Relaxed structures: Fddd Ag2SO4(011) on Fd-3m CoAl2O4(110)

1 cell of Ag2SO4(011) on 1 of CoAl2O4(110), with [100] along [1-10]; the film is strained by −0.4% and −1.2% in the plane and +1.5% along its normal. The learned potential PET-MAD placed the film on the substrate, for up to three pairs of terminations. DFT then relaxed up to 6 Å on each side of the interface, with the rest of the substrate held and the rest of the film rigid, and the same atoms of each slab alone.

The interface (20 Ag, 28 Al, 14 Co, 96 O and 10 S atoms), relaxed in r2SCAN+rVV10:
168
Lattice="5.7049 0 0 0 8.0679 0 0 0 53.76" pbc="T T F"
O 2.859 3.457 7.057
O 2.854 6.868 7.537
Al 2.854 5.051 7.583
Co 2.853 2.072 8.361
O 1.371 0.87 8.808
O 4.334 0.868 8.809
O 1.527 5.236 8.812
O 4.176 5.238 8.815
Co 5.703 4.154 8.944
Al 1.568 7.185 8.879
Al 4.139 7.184 8.882
O 0.001 7.143 9.869
Al 0 1.057 10.008
O 2.852 6.906 10.159
O 0 2.91 10.314
O 2.853 3.168 10.313
Al 2.852 5.024 10.277
O 1.244 1.122 11.594
O 4.46 1.121 11.593
Al 1.44 2.994 11.586
Al 4.265 2.995 11.586
O 1.56 4.929 11.62
O 4.144 4.93 11.621
Co 0 6.098 11.582
Co 2.852 0.091 11.661
O 0 2.91 12.855
O 2.852 3.141 12.855
Al 0 1.008 13.019
Al 2.852 5.042 13.019
O 2.852 6.944 13.182
O 0 7.175 13.182
O 1.263 0.893 14.445
O 4.442 0.893 14.445
Co 2.852 2.017 14.445
Co 0 4.034 14.445
O 1.59 5.158 14.445
O 4.115 5.158 14.445
Al 1.426 7.059 14.445
Al 4.279 7.059 14.445
O 2.852 6.944 15.708
O 0 7.175 15.708
Al 0 1.008 15.871
Al 2.852 5.042 15.871
O 0 2.91 16.035
O 2.852 3.141 16.035
Co 2.852 0 17.297
O 1.263 1.124 17.297
O 4.442 1.124 17.297
Al 1.426 3.025 17.297
Al 4.279 3.025 17.297
O 1.59 4.927 17.297
O 4.115 4.927 17.297
Co 0 6.051 17.297
O 0 2.91 18.56
O 2.852 3.141 18.56
Al 0 1.008 18.724
Al 2.852 5.042 18.724
O 2.852 6.944 18.887
O 0 7.175 18.887
O 1.263 0.893 20.15
O 4.442 0.893 20.15
Co 2.852 2.017 20.15
Co 0 4.034 20.15
O 1.59 5.158 20.15
O 4.115 5.158 20.15
Al 1.426 7.059 20.15
Al 4.279 7.059 20.15
O 2.852 6.944 21.413
O 0 7.175 21.412
Al 0 1.008 21.576
Al 2.852 5.042 21.576
O 0 2.91 21.739
O 2.852 3.141 21.739
Co 2.85 0.025 23.004
O 1.251 1.125 23.004
O 4.454 1.12 23.001
Al 1.427 3.013 22.993
Al 4.277 3.009 22.994
O 1.573 4.93 22.99
O 4.129 4.931 22.985
Co 5.704 6.089 23.037
O 2.852 3.168 24.237
O 0.003 2.91 24.28
Al 2.853 5.055 24.379
Al 0.003 1.012 24.532
O 2.823 6.911 24.552
O 0.011 7.129 24.709
Co 5.668 4.114 25.745
O 1.34 0.848 25.796
O 4.358 0.853 25.773
Co 2.826 2.006 25.808
O 4.152 5.24 25.804
Al 4.218 7.129 25.839
O 1.574 5.128 25.868
Al 1.478 7.108 25.875
O 2.869 6.867 27.122
O 3.234 3.266 27.172
Al 2.874 5.004 27.151
O 0.03 7 27.368
Ag 5.075 2.653 27.804
Ag 2.602 0.783 28.26
O 1.173 2.537 28.862
O 2.126 4.828 28.886
S 5.54 7.2 28.866
O 4.766 0.374 29.097
O 4.816 6.016 29.369
O 1.137 7.353 29.547
S 1.936 3.552 29.653
O 3.193 2.924 30.028
Ag 5.164 2.16 30.867
O 1.14 3.889 30.854
Ag 2.991 6.438 30.858
Ag 0.323 5.848 31.753
Ag 1.942 1.416 32.037
O 3.945 0.295 32.166
O 4.208 4.341 32.201
O 5.615 1.637 33.285
O 2.516 5.669 33.283
S 4.781 0.415 33.401
S 3.351 4.447 33.401
O 2.512 3.229 33.519
O 5.623 7.266 33.518
O 3.938 0.519 34.62
O 4.194 4.552 34.62
Ag 0.528 3.299 34.887
Ag 1.9 7.332 34.887
Ag 3.381 2.425 35.934
Ag 4.751 6.46 35.928
O 1.341 1.169 36.198
O 1.087 5.204 36.198
O 5.369 2.497 37.298
O 2.763 6.533 37.3
S 0.499 1.275 37.417
S 1.928 5.311 37.416
O 5.364 0.057 37.534
O 2.771 4.094 37.534
O 1.341 1.38 38.635
O 1.086 5.415 38.635
Ag 3.38 0.127 38.903
Ag 4.753 4.16 38.902
Ag 1.898 3.288 39.944
Ag 0.528 7.321 39.949
O 3.939 2.032 40.213
O 4.193 6.065 40.214
O 5.615 3.361 41.316
O 2.516 7.393 41.313
S 4.781 2.139 41.432
S 3.351 6.171 41.432
O 5.623 0.922 41.549
O 2.512 4.953 41.549
O 3.931 2.241 42.649
O 4.199 6.275 42.65
Ag 1.94 0.877 43.002
Ag 0.487 4.929 42.995
Ag 3.216 4.133 43.947
Ag 4.872 0.103 43.95
O 1.215 2.733 44.27
O 1.19 6.795 44.277
O 5.24 4.102 45.338
O 2.873 0.057 45.395
S 0.41 2.915 45.52
S 1.981 6.947 45.541
O 5.256 1.705 45.706
O 2.823 5.723 45.713
Ag 3.247 2.305 46.336
Ag 4.841 6.322 46.331
O 1.28 3.111 46.689
O 1.098 7.133 46.701

The strained slab of Fddd Ag2SO4(011) alone (20 Ag, 40 O and 10 S atoms), relaxed in r2SCAN+rVV10:
70
Lattice="5.7049 0 0 0 8.0679 0 0 0 32" pbc="T T F"
O 1.091 3.461 6.729
O 1.247 7.485 6.736
Ag 3.218 0.253 7.074
Ag 4.831 4.302 7.077
O 5.238 0.825 7.737
O 2.804 4.872 7.729
S 1.957 3.652 7.902
S 0.394 7.684 7.918
O 2.838 2.467 8.073
O 5.232 6.492 8.117
O 1.146 3.818 9.152
O 1.218 7.874 9.154
Ag 4.843 2.439 9.461
Ag 3.209 6.475 9.466
Ag 1.906 1.657 10.44
Ag 0.483 5.68 10.447
O 3.915 0.307 10.762
O 4.182 4.34 10.762
O 5.598 1.637 11.865
O 2.499 5.668 11.863
S 4.764 0.415 11.981
S 3.334 4.447 11.982
O 2.495 3.228 12.099
O 5.607 7.266 12.099
O 3.921 0.518 13.2
O 4.177 4.552 13.2
Ag 0.511 3.298 13.468
Ag 1.883 7.331 13.467
Ag 3.364 2.424 14.514
Ag 4.734 6.459 14.508
O 1.324 1.169 14.778
O 1.07 5.203 14.778
O 5.352 2.496 15.878
O 2.746 6.533 15.881
S 0.482 1.275 15.997
S 1.911 5.311 15.997
O 5.347 0.056 16.114
O 2.754 4.094 16.114
O 1.324 1.38 17.215
O 1.069 5.414 17.215
Ag 3.363 0.126 17.483
Ag 4.736 4.159 17.483
Ag 1.881 3.287 18.524
Ag 0.511 7.32 18.529
O 3.922 2.031 18.794
O 4.176 6.065 18.794
O 5.598 3.361 19.896
O 2.499 7.392 19.894
S 4.764 2.139 20.012
S 3.334 6.171 20.012
O 5.607 0.922 20.129
O 2.495 4.952 20.13
O 3.914 2.241 21.229
O 4.183 6.274 21.23
Ag 1.924 0.876 21.582
Ag 0.47 4.929 21.576
Ag 4.855 0.102 22.53
Ag 3.199 4.133 22.527
O 1.198 2.732 22.85
O 1.173 6.794 22.857
O 5.223 4.102 23.919
O 2.856 0.057 23.975
S 0.393 2.915 24.1
S 1.964 6.947 24.121
O 5.239 1.705 24.286
O 2.806 5.722 24.294
Ag 3.23 2.304 24.916
Ag 4.824 6.321 24.911
O 1.263 3.111 25.269
O 1.081 7.133 25.281
